Relaxed surfaces of Zr3Pd3Sb4 (I-43d)

Miller indices refer to the conventional cell with roughly a = 9.2 Å. A slab's termination, or an adsorbate's site, needn't be the most stable one. Unless it was free, the lattice is the bulk crystal's, which may come from another functional.

A (110) slab with C added as an adsorbate (1 C, 12 Pd, 16 Sb and 12 Zr atoms, net moment 0.8 μB), relaxed in r2SCAN with the first 29 atoms held:
41
Lattice="8.1576 0 0 -2.7192 7.6911 0 0 0 28.3214" pbc="T T F"
Sb 4.574 4.273 6.306
Sb 0.742 1.249 7.231
Pd -1.122 3.49 7.22
Zr 1.908 4.08 7.557
Pd 3.467 1.872 7.941
Zr -1.847 6.08 8.011
Sb 1.089 6.961 8.216
Pd 3.593 6.095 8.58
Zr 6.186 1.342 8.813
Sb 4.211 3.729 9.63
Sb -0.047 3.772 9.631
Zr 2.032 1.396 10.293
Pd -0.525 6.265 10.406
Sb 5.04 6.925 10.693
Zr 2.116 5.672 11.184
Pd 7.511 1.816 11.298
Sb 4.989 1.107 11.716
Pd 3.442 3.22 12.114
Zr 6.144 4.26 12.052
Sb 0.913 3.251 12.883
Sb -0.447 7.097 12.939
Pd 2.082 7.066 13.707
Zr 7.504 0.414 13.77
Sb 3.63 4.952 14.106
Pd 6.152 5.661 14.523
Zr 3.476 1.827 14.637
Sb 6.4 3.079 15.128
Pd 0.834 2.419 15.416
Zr 0.673 5.241 15.529
Sb -1.454 7.662 16.146
Sb 2.892 7.473 16.247
Zr 5.069 5.221 17.136
Pd 5.103 2.245 17.229
Sb 2.576 2.744 17.628
C 0.063 5.23 17.683
Pd 2.392 5.34 17.819
Zr -0.336 3.051 17.921
Zr 0.561 7.401 18.161
Pd -2.466 7.457 18.605
Sb 6.019 0.687 19.234
Sb -1.155 5.331 19.554

A (110) slab with C added as an adsorbate (1 C, 12 Pd, 16 Sb and 12 Zr atoms, net moment 0.5 μB), relaxed in r2SCAN with the first 29 atoms held:
41
Lattice="8.1576 0 0 -2.7192 7.6911 0 0 0 28.3214" pbc="T T F"
Sb 4.574 4.273 6.306
Sb 0.742 1.249 7.231
Pd -1.122 3.49 7.22
Zr 1.908 4.08 7.557
Pd 3.467 1.872 7.941
Zr -1.847 6.08 8.011
Sb 1.089 6.961 8.216
Pd 3.593 6.095 8.58
Zr 6.186 1.342 8.813
Sb 4.211 3.729 9.63
Sb -0.047 3.772 9.631
Zr 2.032 1.396 10.293
Pd -0.525 6.265 10.406
Sb 5.04 6.925 10.693
Zr 2.116 5.672 11.184
Pd 7.511 1.816 11.298
Sb 4.989 1.107 11.716
Pd 3.442 3.22 12.114
Zr 6.144 4.26 12.052
Sb 0.913 3.251 12.883
Sb -0.447 7.097 12.939
Pd 2.082 7.066 13.707
Zr 7.504 0.414 13.77
Sb 3.63 4.952 14.106
Pd 6.152 5.661 14.523
Zr 3.476 1.827 14.637
Sb 6.4 3.079 15.128
Pd 0.834 2.419 15.416
Zr 0.673 5.241 15.529
Sb -1.27 7.621 16.232
Sb 2.87 7.578 16.163
Zr 4.864 5.188 17.012
Pd 4.798 2.38 17.075
Sb 2.278 3.045 17.595
Zr 7.458 1.935 17.948
Pd 2.158 5.652 17.866
Zr 3.587 0.281 18.459
Sb -0.483 4.98 18.557
Pd -2.185 7.175 18.662
C 5.501 1.374 18.799
Sb 3.555 7.256 19.695

A (110) slab with C added as an adsorbate (1 C, 12 Pd, 16 Sb and 12 Zr atoms), relaxed in r2SCAN with the first 29 atoms held:
41
Lattice="8.1576 0 0 -2.7192 7.6911 0 0 0 28.3214" pbc="T T F"
Sb 4.574 4.273 6.306
Sb 0.742 1.249 7.231
Pd -1.122 3.49 7.22
Zr 1.908 4.08 7.557
Pd 3.467 1.872 7.941
Zr -1.847 6.08 8.011
Sb 1.089 6.961 8.216
Pd 3.593 6.095 8.58
Zr 6.186 1.342 8.813
Sb 4.211 3.729 9.63
Sb -0.047 3.772 9.631
Zr 2.032 1.396 10.293
Pd -0.525 6.265 10.406
Sb 5.04 6.925 10.693
Zr 2.116 5.672 11.184
Pd 7.511 1.816 11.298
Sb 4.989 1.107 11.716
Pd 3.442 3.22 12.114
Zr 6.144 4.26 12.052
Sb 0.913 3.251 12.883
Sb -0.447 7.097 12.939
Pd 2.082 7.066 13.707
Zr 7.504 0.414 13.77
Sb 3.63 4.952 14.106
Pd 6.152 5.661 14.523
Zr 3.476 1.827 14.637
Sb 6.4 3.079 15.128
Pd 0.834 2.419 15.416
Zr 0.673 5.241 15.529
Sb -1.389 7.637 16.154
Sb 2.801 7.481 16.277
Zr 4.83 5.294 17.031
Pd 4.982 2.243 17.204
Sb 2.557 3.126 17.4
Pd 1.783 5.558 17.868
Zr -0.302 2.649 18.117
Zr 3.199 0.372 18.468
Pd -2.437 7.518 18.574
C 1.536 1.69 18.776
Sb -0.78 5.374 18.918
Sb 6.01 0.766 19.377

A (110) slab with C added as an adsorbate (1 C, 12 Pd, 16 Sb and 12 Zr atoms), relaxed in r2SCAN with the first 29 atoms held:
41
Lattice="8.1576 0 0 -2.7192 7.6911 0 0 0 28.3214" pbc="T T F"
Sb 4.574 4.273 6.306
Sb 0.742 1.249 7.231
Pd -1.122 3.49 7.22
Zr 1.908 4.08 7.557
Pd 3.467 1.872 7.941
Zr -1.847 6.08 8.011
Sb 1.089 6.961 8.216
Pd 3.593 6.095 8.58
Zr 6.186 1.342 8.813
Sb 4.211 3.729 9.63
Sb -0.047 3.772 9.631
Zr 2.032 1.396 10.293
Pd -0.525 6.265 10.406
Sb 5.04 6.925 10.693
Zr 2.116 5.672 11.184
Pd 7.511 1.816 11.298
Sb 4.989 1.107 11.716
Pd 3.442 3.22 12.114
Zr 6.144 4.26 12.052
Sb 0.913 3.251 12.883
Sb -0.447 7.097 12.939
Pd 2.082 7.066 13.707
Zr 7.504 0.414 13.77
Sb 3.63 4.952 14.106
Pd 6.152 5.661 14.523
Zr 3.476 1.827 14.637
Sb 6.4 3.079 15.128
Pd 0.834 2.419 15.416
Zr 0.673 5.241 15.529
Sb -1.547 7.653 16.174
Sb 2.814 7.446 16.265
Zr 4.879 5.194 17.03
Pd 5.074 2.228 17.219
Sb 2.555 2.813 17.621
C 0.06 5.245 17.678
Zr -0.383 3.059 17.907
Pd 2.306 5.39 18.008
Zr 0.468 7.449 18.146
Pd 5.52 7.32 18.605
Sb 5.908 0.627 19.27
Sb -1.181 5.307 19.517

A (110) slab (12 Pd, 16 Sb and 12 Zr atoms), relaxed in r2SCAN with the first 29 atoms held:
40
Lattice="8.1576 0 0 -2.7192 7.6911 0 0 0 28.3214" pbc="T T F"
Sb 4.574 4.273 6.306
Sb 0.742 1.249 7.231
Pd -1.122 3.49 7.22
Zr 1.908 4.08 7.557
Pd 3.467 1.872 7.941
Zr -1.847 6.08 8.011
Sb 1.089 6.961 8.216
Pd 3.593 6.095 8.58
Zr 6.186 1.342 8.813
Sb 4.211 3.729 9.63
Sb -0.047 3.772 9.631
Zr 2.032 1.396 10.293
Pd -0.525 6.265 10.406
Sb 5.04 6.925 10.693
Zr 2.116 5.672 11.184
Pd 7.511 1.816 11.298
Sb 4.989 1.107 11.716
Pd 3.442 3.22 12.114
Zr 6.144 4.26 12.052
Sb 0.913 3.251 12.883
Sb -0.447 7.097 12.939
Pd 2.082 7.066 13.707
Zr 7.504 0.414 13.77
Sb 3.63 4.952 14.106
Pd 6.152 5.661 14.523
Zr 3.476 1.827 14.637
Sb 6.4 3.079 15.128
Pd 0.834 2.419 15.416
Zr 0.673 5.241 15.529
Sb -1.409 7.618 16.181
Sb 2.856 7.565 16.195
Zr 4.825 5.187 17.012
Pd 4.956 2.241 17.249
Sb 2.445 3.11 17.599
Zr -0.492 2.221 17.81
Pd 2.123 5.71 17.891
Zr 3.261 0.225 18.257
Sb -0.603 5.091 18.574
Pd -2.475 7.333 18.592
Sb 5.931 0.39 19.512

A (110) slab (12 Pd, 16 Sb and 12 Zr atoms), relaxed in HSE06+D4 with the first 29 atoms held:
40
Lattice="8.1576 0 0 -2.7192 7.6911 0 0 0 28.3214" pbc="T T F"
Sb 4.574 4.273 6.306
Sb 0.742 1.249 7.231
Pd -1.122 3.49 7.22
Zr 1.908 4.08 7.557
Pd 3.467 1.872 7.941
Zr -1.847 6.08 8.011
Sb 1.089 6.961 8.216
Pd 3.593 6.095 8.58
Zr 6.186 1.342 8.813
Sb 4.211 3.729 9.63
Sb -0.047 3.772 9.631
Zr 2.032 1.396 10.293
Pd -0.525 6.265 10.406
Sb 5.04 6.925 10.693
Zr 2.116 5.672 11.184
Pd 7.511 1.816 11.298
Sb 4.989 1.107 11.716
Pd 3.442 3.22 12.114
Zr 6.144 4.26 12.052
Sb 0.913 3.251 12.883
Sb -0.447 7.097 12.939
Pd 2.082 7.066 13.707
Zr 7.504 0.414 13.77
Sb 3.63 4.952 14.106
Pd 6.152 5.661 14.523
Zr 3.476 1.827 14.637
Sb 6.4 3.079 15.128
Pd 0.834 2.419 15.416
Zr 0.673 5.241 15.529
Sb -1.412 7.628 16.135
Sb 2.87 7.577 16.15
Zr 4.836 5.184 16.957
Pd 4.955 2.239 17.207
Sb 2.451 3.116 17.526
Zr -0.477 2.2 17.766
Pd 2.18 5.718 17.85
Zr 3.271 0.224 18.171
Sb -0.571 5.089 18.437
Pd -2.459 7.312 18.541
Sb 5.927 0.412 19.415

A (110) slab with C added as an adsorbate (1 C, 12 Pd, 16 Sb and 12 Zr atoms), relaxed in HSE06+D4 with the first 29 atoms held:
41
Lattice="8.1576 0 0 -2.7192 7.6911 0 0 0 28.3214" pbc="T T F"
Sb 4.574 4.273 6.306
Sb 0.742 1.249 7.231
Pd -1.122 3.49 7.22
Zr 1.908 4.08 7.557
Pd 3.467 1.872 7.941
Zr -1.847 6.08 8.011
Sb 1.089 6.961 8.216
Pd 3.593 6.095 8.58
Zr 6.186 1.342 8.813
Sb 4.211 3.729 9.63
Sb -0.047 3.772 9.631
Zr 2.032 1.396 10.293
Pd -0.525 6.265 10.406
Sb 5.04 6.925 10.693
Zr 2.116 5.672 11.184
Pd 7.511 1.816 11.298
Sb 4.989 1.107 11.716
Pd 3.442 3.22 12.114
Zr 6.144 4.26 12.052
Sb 0.913 3.251 12.883
Sb -0.447 7.097 12.939
Pd 2.082 7.066 13.707
Zr 7.504 0.414 13.77
Sb 3.63 4.952 14.106
Pd 6.152 5.661 14.523
Zr 3.476 1.827 14.637
Sb 6.4 3.079 15.128
Pd 0.834 2.419 15.416
Zr 0.673 5.241 15.529
Sb -1.432 7.662 16.074
Sb 2.921 7.43 16.243
Zr 5.001 5.249 17.036
Pd 5.035 2.243 17.16
Sb 2.532 2.753 17.553
C 0.065 5.241 17.659
Pd 2.345 5.328 17.806
Zr -0.353 3.076 17.886
Zr 0.503 7.374 18.114
Pd -2.459 7.57 18.49
Sb 5.975 0.677 19.078
Sb -1.313 5.32 19.415
